Relaxed crystal structures

Lu(SeO3)F (P-1), relaxed in r2SCAN:
{"group": "P-1", "cell": {"a": 4.282, "b": 6.443, "c": 6.824, "alpha": 92.48, "beta": 95.24, "gamma": 96.14}, "sites": [["Lu", "2i", 0.0391, 0.1325, 0.2572], ["Se", "2i", 0.1807, 0.3578, 0.7799], ["O", "2i", 0.0018, 0.8174, 0.0705], ["O", "2i", 0.0923, 0.4811, 0.2724], ["O", "2i", 0.12, 0.1754, 0.5845], ["F", "2i", 0.4607, 0.8448, 0.7602]]}

TbScO3 (Pnma), relaxed in r2SCAN:
{"group": "Pnma", "cell": {"a": 5.726, "b": 7.915, "c": 5.434}, "sites": [["Tb", "4c", 0.063, 0.25, 0.4802], ["Sc", "4a", 0, 0, 0], ["O", "4c", 0.4464, 0.25, 0.627], ["O", "8d", 0.1945, 0.5664, 0.6919]]}

NaScO2 (R-3m), relaxed in r2SCAN:
{"group": "R-3m", "cell": {"a": 3.216, "c": 18.922}, "sites": [["Na", "3a", 0, 0, 0], ["Sc", "3b", 0, 0, 0.5], ["O", "6c", 0, 0, 0.111]]}
